Relaxed surfaces of Si2Be2C3 (P42/nmc)

Miller indices refer to the conventional cell with roughly a = 3.1 Å, c = 13.3 Å. A slab's termination, or an adsorbate's site, needn't be the most stable one. Unless it was free, the lattice is the bulk crystal's, which may come from another functional.

A (001) slab (4 Be, 6 C and 4 Si atoms), relaxed in r2SCAN:
14
Lattice="3.0588 0 0 0 3.0588 0 0 0 26.5107" pbc="T T F"
Be 0 1.529 7.247
C 1.529 1.529 7.757
Si 1.529 0 8.856
C 0 0 9.961
Si 0 1.529 11.049
C 1.529 1.529 12.187
Be 1.529 0 13.06
Be 0 1.529 13.451
C 0 0 14.323
Si 1.529 0 15.462
C 1.529 1.529 16.55
Si 0 1.529 17.655
C 0 0 18.754
Be 1.529 0 19.264

A (103) slab (20 Be, 30 C and 20 Si atoms), relaxed in r2SCAN:
70
Lattice="3.0588 0 0 0 16.0642 0 0 0 25.2432" pbc="T T F"
Be 0 7.294 6.776
Si 1.529 4.539 6.9
Si 0 1.713 7.338
C 0 5.506 7.3
C 1.529 8.118 7.337
Be 0 13.88 7.355
C 1.529 2.724 7.509
C 0 10.902 7.642
Be 1.529 15.27 7.586
C 0 0.002 7.729
C 1.529 13.561 7.721
Si 0 9.151 7.992
Si 1.529 11.767 8.113
Be 1.529 6.602 8.169
Be 0 5.328 9.238
Si 1.529 2.734 9.536
Be 1.529 13.716 9.594
Si 0 0.015 9.654
C 1.529 6.33 9.9
C 0 9.082 9.933
C 0 3.724 10.045
C 1.529 11.824 10.145
C 1.529 1.002 10.219
C 0 14.394 10.34
Si 0 7.337 10.562
Si 1.529 10.01 10.595
Be 0 12.598 10.635
Be 1.529 4.8 10.772
Be 0 3.583 11.867
Si 1.529 1.028 12.1
Be 1.529 11.913 12.105
Si 0 14.439 12.19
C 0 7.318 12.424
C 1.529 4.611 12.527
C 1.529 10.041 12.514
C 0 2.012 12.716
C 0 12.647 12.73
C 1.529 15.37 12.819
Si 0 5.596 13.143
Si 1.529 8.249 13.054
Be 0 10.775 13.138
Be 1.529 3.04 13.376
Be 0 1.824 14.472
Be 1.529 10.09 14.608
Si 0 12.677 14.648
Si 1.529 15.35 14.681
C 1.529 8.294 14.903
C 0 5.621 15.024
C 0 10.863 15.098
C 1.529 2.899 15.199
C 0 0.293 15.343
C 1.529 13.606 15.31
Si 1.529 6.608 15.589
Be 0 8.972 15.649
Si 0 3.889 15.707
Be 1.529 1.296 16.005
Be 0 0.021 17.074
Si 0 10.921 17.13
Si 1.529 13.537 17.251
C 1.529 6.621 17.514
C 0 9.126 17.522
C 1.529 11.785 17.601
C 0 3.899 17.734
Be 0 7.418 17.657
C 1.529 1.117 17.943
Si 1.529 4.91 17.905
Be 1.529 8.807 17.888
C 0 14.569 17.906
Si 0 2.084 18.343
Be 1.529 15.394 18.467
